Relaxed structures from a DFT study of these cases, among others:
- a parallel bilayer of HfS2 on H-MoTe2 in AbA BcA stacking; sites lettered from the bottom, anions in capitals, strained to a common lattice
- a parallel bilayer of HfS2 on H-MoTe2 in AbA CaB stacking; sites lettered from the bottom, anions in capitals, strained to a common lattice
- a parallel bilayer of HfS2 on H-MoTe2 midway between AbA BcA and AbA CaB stacking; sites lettered from the bottom, anions in capitals, strained to a common lattice
- a parallel bilayer of HfS2 on H-MoTe2 in AbA AbC stacking; sites lettered from the bottom, anions in capitals, strained to a common lattice
- a parallel bilayer of HfS2 on H-MoTe2 sliding from AbA BcA to AbA CaB stacking; sites lettered from the bottom, anions in capitals, strained to a common lattice
- a parallel bilayer of HfS2 on H-MoTe2 with its upper layer shifted 1/6 of the cell's long diagonal from AbA AbC stacking; sites lettered from the bottom, anions in capitals, strained to a common lattice
- a parallel bilayer of HfS2 on H-MoTe2 with its upper layer shifted 5/12 of the cell's long diagonal from AbA AbC stacking; sites lettered from the bottom, anions in capitals, strained to a common lattice
- a parallel bilayer of HfS2 on H-MoTe2 with its upper layer shifted 7/12 of the cell's long diagonal from AbA AbC stacking; sites lettered from the bottom, anions in capitals, strained to a common lattice

They can include metastable forms, forms that only their symmetry keeps from distorting, and reference structures, such as a clean host or a free molecule. Many lattices were held, and may come from another functional.

A free-standing sheet (1 Hf, 1 Mo, 2 S and 2 Te atoms), relaxed in r2SCAN+rVV10:
6
Lattice="3.1009 -1.7903 0 3.1009 1.7903 0 0 0 24" pbc="T T F"
Te 0 0 6.833
Mo 2.067 0 8.615
Te 0 0 10.397
S 0 0 14.248
Hf 2.067 0 15.708
S 4.135 0 17.167

A free-standing sheet (1 Hf, 1 Mo, 2 S and 2 Te atoms), relaxed in r2SCAN+rVV10 with the layers' lateral shift held:
6
Lattice="3.1009 -1.7903 0 3.1009 1.7903 0 0 0 24" pbc="T T F"
Te 0.003 0 6.953
Mo 2.067 0 8.734
Te 6.199 0 10.517
S 1.036 0 14.128
Hf 3.099 0 15.589
S 5.168 0 17.048

A free-standing sheet (1 Hf, 1 Mo, 2 S and 2 Te atoms), relaxed in r2SCAN+rVV10:
6
Lattice="3.1009 -1.7903 0 3.1009 1.7903 0 0 0 24" pbc="T T F"
Te 0 0 7.119
Mo 2.067 0 8.901
Te 0 0 10.683
S 2.067 0 13.961
Hf 4.135 0 15.423
S 0 0 16.882

A free-standing sheet (1 Hf, 1 Mo, 2 S and 2 Te atoms), relaxed in r2SCAN+rVV10 with the layers' lateral shift held:
6
Lattice="3.1009 -1.7903 0 3.1009 1.7903 0 0 0 24" pbc="T T F"
Te 6.2 0 7.088
Mo 2.067 0 8.87
Te 0.002 0 10.652
S 2.582 0 13.992
Hf 4.653 0 15.454
S 0.517 0 16.913

A free-standing sheet (1 Hf, 1 Mo, 2 S and 2 Te atoms), relaxed in r2SCAN+rVV10 with the layers' lateral shift held:
6
Lattice="3.1009 -1.7903 0 3.1009 1.7903 0 0 0 24" pbc="T T F"
Te 6.201 0 7.042
Mo 2.068 0 8.824
Te 0.001 0 10.606
S 3.1 0 14.038
Hf 5.169 0 15.5
S 1.034 0 16.958

A free-standing sheet (1 Hf, 1 Mo, 2 S and 2 Te atoms), relaxed in r2SCAN+rVV10 with the layers' lateral shift held:
6
Lattice="3.1009 -1.7903 0 3.1009 1.7903 0 0 0 24" pbc="T T F"
Te 0 0 7.034
Mo 2.068 0 8.816
Te -0.001 0 10.599
S 3.618 0 14.045
Hf 5.685 0 15.508
S 1.55 0 16.966

A free-standing sheet (1 Hf, 1 Mo, 2 S and 2 Te atoms), relaxed in r2SCAN+rVV10:
6
Lattice="3.1009 -1.7903 0 3.1009 1.7903 0 0 0 24" pbc="T T F"
Te 0 0 7.044
Mo 2.067 0 8.826
Te 0 0 10.609
S 4.135 0 14.035
Hf 0 0 15.498
S 2.067 0 16.956

A free-standing sheet (1 Hf, 1 Mo, 2 S and 2 Te atoms), relaxed in r2SCAN+rVV10 with the layers' lateral shift held:
6
Lattice="3.1009 -1.7903 0 3.1009 1.7903 0 0 0 24" pbc="T T F"
Te 6.199 0 6.937
Mo 2.067 0 8.719
Te 0.003 0 10.502
S 5.166 0 14.144
Hf 1.035 0 15.604
S 3.101 0 17.063

A free-standing sheet (1 Hf, 1 Mo, 2 S and 2 Te atoms), relaxed in rev-vdW-DF2:
6
Lattice="3.0897 -1.7839 0 3.0897 1.7839 0 0 0 24" pbc="T T F"
Te 0 0 6.852
Mo 2.06 0 8.651
Te 0 0 10.452
S 0 0 14.193
Hf 2.06 0 15.671
S 4.12 0 17.148

A free-standing sheet (1 Hf, 1 Mo, 2 S and 2 Te atoms), relaxed in rev-vdW-DF2 with the layers' lateral shift held:
6
Lattice="3.0897 -1.7839 0 3.0897 1.7839 0 0 0 24" pbc="T T F"
Te 0.004 0 6.97
Mo 2.06 0 8.769
Te 6.176 0 10.57
S 1.033 0 14.074
Hf 3.087 0 15.554
S 5.149 0 17.03

A free-standing sheet (1 Hf, 1 Mo, 2 S and 2 Te atoms), relaxed in rev-vdW-DF2:
6
Lattice="3.0897 -1.7839 0 3.0897 1.7839 0 0 0 24" pbc="T T F"
Te 0 0 7.14
Mo 2.06 0 8.939
Te 0 0 10.741
S 2.06 0 13.901
Hf 4.12 0 15.386
S 0 0 16.862

A free-standing sheet (1 Hf, 1 Mo, 2 S and 2 Te atoms), relaxed in rev-vdW-DF2 with the layers' lateral shift held:
6
Lattice="3.0897 -1.7839 0 3.0897 1.7839 0 0 0 24" pbc="T T F"
Te 6.177 0 7.105
Mo 2.06 0 8.904
Te 0.002 0 10.706
S 2.572 0 13.937
Hf 4.636 0 15.421
S 0.516 0 16.896

A free-standing sheet (1 Hf, 1 Mo, 2 S and 2 Te atoms), relaxed in rev-vdW-DF2 with the layers' lateral shift held:
6
Lattice="3.0897 -1.7839 0 3.0897 1.7839 0 0 0 24" pbc="T T F"
Te 6.178 0 7.06
Mo 2.06 0 8.859
Te 0.001 0 10.661
S 3.088 0 13.982
Hf 5.151 0 15.466
S 1.03 0 16.941

A free-standing sheet (1 Hf, 1 Mo, 2 S and 2 Te atoms), relaxed in rev-vdW-DF2 with the layers' lateral shift held:
6
Lattice="3.0897 -1.7839 0 3.0897 1.7839 0 0 0 24" pbc="T T F"
Te 0 0 7.049
Mo 2.06 0 8.849
Te 0 0 10.651
S 3.604 0 13.992
Hf 5.665 0 15.477
S 1.545 0 16.951

A free-standing sheet (1 Hf, 1 Mo, 2 S and 2 Te atoms), relaxed in rev-vdW-DF2:
6
Lattice="3.0897 -1.7839 0 3.0897 1.7839 0 0 0 24" pbc="T T F"
Te 0 0 7.06
Mo 2.06 0 8.86
Te 0 0 10.662
S 4.12 0 13.98
Hf 0 0 15.466
S 2.06 0 16.94

A free-standing sheet (1 Hf, 1 Mo, 2 S and 2 Te atoms), relaxed in rev-vdW-DF2 with the layers' lateral shift held:
6
Lattice="3.0897 -1.7839 0 3.0897 1.7839 0 0 0 24" pbc="T T F"
Te 6.177 0 6.948
Mo 2.06 0 8.747
Te 0.002 0 10.549
S 5.148 0 14.096
Hf 1.031 0 15.576
S 3.091 0 17.052

A free-standing sheet (1 Hf, 1 Mo, 2 S and 2 Te atoms), relaxed in optB86b-vdW:
6
Lattice="3.0859 -1.7816 0 3.0859 1.7816 0 0 0 24" pbc="T T F"
Te 0 0 6.848
Mo 2.057 0 8.648
Te 0 0 10.45
S 0 0 14.193
Hf 2.057 0 15.673
S 4.114 0 17.152

A free-standing sheet (1 Hf, 1 Mo, 2 S and 2 Te atoms), relaxed in optB86b-vdW with the layers' lateral shift held:
6
Lattice="3.0859 -1.7816 0 3.0859 1.7816 0 0 0 24" pbc="T T F"
Te 0.003 0 6.964
Mo 2.057 0 8.764
Te 6.168 0 10.566
S 1.032 0 14.076
Hf 3.083 0 15.558
S 5.143 0 17.036

A free-standing sheet (1 Hf, 1 Mo, 2 S and 2 Te atoms), relaxed in optB86b-vdW:
6
Lattice="3.0859 -1.7816 0 3.0859 1.7816 0 0 0 24" pbc="T T F"
Te 0 0 7.134
Mo 2.057 0 8.934
Te 0 0 10.737
S 2.057 0 13.903
Hf 4.114 0 15.39
S 0 0 16.867

A free-standing sheet (1 Hf, 1 Mo, 2 S and 2 Te atoms), relaxed in optB86b-vdW with the layers' lateral shift held:
6
Lattice="3.0859 -1.7816 0 3.0859 1.7816 0 0 0 24" pbc="T T F"
Te 6.17 0 7.1
Mo 2.058 0 8.899
Te 0.002 0 10.702
S 2.569 0 13.938
Hf 4.63 0 15.424
S 0.515 0 16.901

A free-standing sheet (1 Hf, 1 Mo, 2 S and 2 Te atoms), relaxed in optB86b-vdW with the layers' lateral shift held:
6
Lattice="3.0859 -1.7816 0 3.0859 1.7816 0 0 0 24" pbc="T T F"
Te 6.17 0 7.054
Mo 2.058 0 8.854
Te 0.001 0 10.657
S 3.084 0 13.984
Hf 5.145 0 15.469
S 1.029 0 16.947

A free-standing sheet (1 Hf, 1 Mo, 2 S and 2 Te atoms), relaxed in optB86b-vdW with the layers' lateral shift held:
6
Lattice="3.0859 -1.7816 0 3.0859 1.7816 0 0 0 24" pbc="T T F"
Te 0 0 7.043
Mo 2.058 0 8.843
Te 0 0 10.646
S 3.6 0 13.995
Hf 5.658 0 15.481
S 1.543 0 16.957

A free-standing sheet (1 Hf, 1 Mo, 2 S and 2 Te atoms), relaxed in optB86b-vdW:
6
Lattice="3.0859 -1.7816 0 3.0859 1.7816 0 0 0 24" pbc="T T F"
Te 0 0 7.054
Mo 2.057 0 8.855
Te 0 0 10.658
S 4.114 0 13.982
Hf 0 0 15.47
S 2.057 0 16.946

A free-standing sheet (1 Hf, 1 Mo, 2 S and 2 Te atoms), relaxed in optB86b-vdW with the layers' lateral shift held:
6
Lattice="3.0859 -1.7816 0 3.0859 1.7816 0 0 0 24" pbc="T T F"
Te 6.169 0 6.944
Mo 2.057 0 8.744
Te 0.002 0 10.546
S 5.141 0 14.096
Hf 1.029 0 15.579
S 3.087 0 17.057

A free-standing sheet (1 Hf, 1 Mo, 2 S and 2 Te atoms), relaxed in LDA:
6
Lattice="3.0407 -1.7555 0 3.0407 1.7555 0 0 0 24" pbc="T T F"
Te 0 0 6.918
Mo 2.027 0 8.701
Te 0 0 10.485
S 0 0 14.144
Hf 2.027 0 15.614
S 4.054 0 17.082

A free-standing sheet (1 Hf, 1 Mo, 2 S and 2 Te atoms), relaxed in LDA with the layers' lateral shift held:
6
Lattice="3.0407 -1.7555 0 3.0407 1.7555 0 0 0 24" pbc="T T F"
Te 0.003 0 7.049
Mo 2.027 0 8.832
Te 6.079 0 10.617
S 1.016 0 14.011
Hf 3.037 0 15.484
S 5.068 0 16.952

A free-standing sheet (1 Hf, 1 Mo, 2 S and 2 Te atoms), relaxed in LDA:
6
Lattice="3.0407 -1.7555 0 3.0407 1.7555 0 0 0 24" pbc="T T F"
Te 0 0 7.24
Mo 2.027 0 9.022
Te 0 0 10.809
S 2.027 0 13.815
Hf 4.054 0 15.296
S 0 0 16.762

A free-standing sheet (1 Hf, 1 Mo, 2 S and 2 Te atoms), relaxed in LDA with the layers' lateral shift held:
6
Lattice="3.0407 -1.7555 0 3.0407 1.7555 0 0 0 24" pbc="T T F"
Te 6.079 0 7.203
Mo 2.028 0 8.986
Te 0.002 0 10.772
S 2.531 0 13.853
Hf 4.563 0 15.332
S 0.507 0 16.798

A free-standing sheet (1 Hf, 1 Mo, 2 S and 2 Te atoms), relaxed in LDA with the layers' lateral shift held:
6
Lattice="3.0407 -1.7555 0 3.0407 1.7555 0 0 0 24" pbc="T T F"
Te 6.08 0 7.148
Mo 2.028 0 8.931
Te 0.001 0 10.717
S 3.038 0 13.909
Hf 5.07 0 15.387
S 1.014 0 16.853

A free-standing sheet (1 Hf, 1 Mo, 2 S and 2 Te atoms), relaxed in LDA with the layers' lateral shift held:
6
Lattice="3.0407 -1.7555 0 3.0407 1.7555 0 0 0 24" pbc="T T F"
Te 0 0 7.128
Mo 2.027 0 8.911
Te 0 0 10.697
S 3.546 0 13.928
Hf 5.576 0 15.407
S 1.52 0 16.873

A free-standing sheet (1 Hf, 1 Mo, 2 S and 2 Te atoms), relaxed in LDA:
6
Lattice="3.0407 -1.7555 0 3.0407 1.7555 0 0 0 24" pbc="T T F"
Te 0 0 7.136
Mo 2.027 0 8.919
Te 0 0 10.706
S 4.054 0 13.919
Hf 0 0 15.4
S 2.027 0 16.864

A free-standing sheet (1 Hf, 1 Mo, 2 S and 2 Te atoms), relaxed in LDA with the layers' lateral shift held:
6
Lattice="3.0407 -1.7555 0 3.0407 1.7555 0 0 0 24" pbc="T T F"
Te 6.08 0 7.019
Mo 2.028 0 8.802
Te 0.001 0 10.587
S 5.067 0 14.041
Hf 1.014 0 15.514
S 3.041 0 16.981

A free-standing sheet (1 Hf, 1 Mo, 2 S and 2 Te atoms), relaxed in r2SCAN+rVV10 with the layers' lateral shift held:
6
Lattice="3.1009 -1.7903 0 3.1009 1.7903 0 0 0 24" pbc="T T F"
Te 3.1 1.787 7.006
Mo 2.067 0 8.788
Te 3.101 -1.787 10.571
S 3.1 0.445 14.074
Hf 5.169 0.449 15.535
S 1.034 0.449 16.994
